Relaxed crystal structures

Ni4Ga3Ge (Im-3m), relaxed in r2SCAN:
{"group": "Im-3m", "cell": {"a": 5.77}, "sites": [["Ge", "2a", 0, 0, 0], ["Ga", "6b", 0, 0.5, 0.5], ["Ni", "8c", 0.25, 0.25, 0.25]]}

Ni9Be2Ge4 (I-42m), relaxed in r2SCAN:
{"group": "I-42m", "cell": {"a": 8.808, "c": 4.297}, "sites": [["Ni", "2a", 0, 0, 0], ["Ni", "16j", 0.0783, 0.2913, 0.2465], ["Ge", "8i", 0.1565, 0.1565, 0.7165], ["Be", "4c", 0, 0.5, 0]]}

Ni9Be2Ge2As2 (Fmm2), relaxed in r2SCAN:
{"group": "Fmm2", "cell": {"a": 12.452, "b": 12.247, "c": 4.427}, "sites": [["Ni", "4a", 0, 0, 0], ["Ni", "16e", 0.183, 0.1072, 0.2362], ["Ni", "16e", 0.107, 0.1867, 0.7371], ["Ge", "8d", 0.1592, 0, 0.719], ["As", "8c", 0, 0.1545, 0.2953], ["Be", "8b", 0.25, 0.25, -0.0121]]}

Ni4ZnAl2Ge (I4/mmm), relaxed in r2SCAN:
{"group": "I4/mmm", "cell": {"a": 5.697, "c": 5.8}, "sites": [["Ge", "2a", 0, 0, 0], ["Zn", "2b", 0, 0, 0.5], ["Al", "4c", 0, 0.5, 0], ["Ni", "8f", 0.25, 0.25, 0.25]]}

Ni4Zn2GaGe (P4/mmm), relaxed in r2SCAN:
{"group": "P4/mmm", "cell": {"a": 4.051, "c": 5.736}, "sites": [["Ge", "1a", 0, 0, 0], ["Zn", "1b", 0, 0, 0.5], ["Zn", "1c", 0.5, 0.5, 0], ["Ga", "1d", 0.5, 0.5, 0.5], ["Ni", "4i", 0, 0.5, 0.2456]]}

NiGe (Pnma), relaxed in r2SCAN-L:
{"group": "Pnma", "cell": {"a": 5.344, "b": 3.469, "c": 5.85}, "sites": [["Ni", "4c", 0.0048, 0.25, 0.1937], ["Ge", "4c", 0.1916, 0.25, 0.5857]]}

Ni24Ge24C (Pm), no spin, relaxed in r2SCAN:
{"group": "Pm", "cell": {"a": 8.016, "b": 10.274, "c": 7.914, "beta": 86.21}, "sites": [["Ni", "1a", 0.045, 0, 0.13], ["Ni", "1a", 0.6027, 0, 0.5968], ["Ni", "1a", 0.4462, 0, 0.878], ["Ni", "1a", 0.8896, 0, 0.4167], ["Ge", "1a", 0.4004, 0, 0.204], ["Ge", "1a", 0.8867, 0, 0.7104], ["Ge", "1a", 0.7681, 0, 0.1185], ["Ge", "1a", 0.3074, 0, 0.6092], ["Ni", "2c", 0.0925, 0.3321, 0.1049], ["Ni", "2c", 0.5911, 0.3382, 0.5987], ["Ni", "2c", 0.4018, 0.3329, 0.9087], ["Ni", "2c", 0.9011, 0.3363, 0.4128], ["Ge", "2c", 0.3783, 0.3364, 0.2027], ["Ge", "2c", 0.8846, 0.3341, 0.7057], ["Ge", "2c", 0.8009, 0.3357, 0.1224], ["Ge", "2c", 0.2994, 0.3352, 0.6214], ["Ni", "2c", 0.8946, 0.169, 0.9167], ["Ni", "2c", 0.3923, 0.1706, 0.4091], ["Ni", "2c", 0.5871, 0.1778, 0.1059], ["Ni", "2c", 0.095, 0.1649, 0.6151], ["Ge", "2c", 0.6181, 0.1761, 0.8062], ["Ge", "2c", 0.097, 0.1679, 0.3213], ["Ge", "2c", 0.1888, 0.168, 0.9024], ["Ge", "2c", 0.6883, 0.1716, 0.3969], ["Ni", "1b", 0.899, 0.5, 0.9149], ["Ni", "1b", 0.3967, 0.5, 0.4147], ["Ni", "1b", 0.5886, 0.5, 0.1063], ["Ni", "1b", 0.089, 0.5, 0.6089], ["Ge", "1b", 0.608, 0.5, 0.8129], ["Ge", "1b", 0.1076, 0.5, 0.3128], ["Ge", "1b", 0.1922, 0.5, 0.8981], ["Ge", "1b", 0.6907, 0.5, 0.3933], ["C", "1a", 0.2506, 0, 1.012]]}

Ni4ZnGe3 (R3), relaxed in r2SCAN:
{"group": "R3", "cell": {"a": 6.456, "c": 8.223}, "sites": [["Ni", "3a", 0, 0, 0.14], ["Ni", "9b", 0.745, 0.9856, 0.6031], ["Zn", "3a", 0, 0, 0.8342], ["Ge", "9b", 0.2822, 0.0435, 0.3735]]}

Ni4AlGeSi2 (P1), relaxed in r2SCAN:
{"group": "P1", "cell": {"a": 4.548, "b": 4.548, "c": 4.502, "alpha": 89.3, "beta": 89.12, "gamma": 88.48}, "sites": [["Ni", "1a", 0.143, 0.143, 0.143], ["Ni", "1a", 0.3279, 0.8343, 0.6357], ["Ni", "1a", 0.8399, 0.622, 0.3506], ["Ni", "1a", 0.6216, 0.3509, 0.8481], ["Al", "1a", 0.8287, 0.8361, 0.8454], ["Ge", "1a", 0.6435, 0.1342, 0.3449], ["Si", "1a", 0.1348, 0.3367, 0.6576], ["Si", "1a", 0.3234, 0.6455, 0.1439]]}
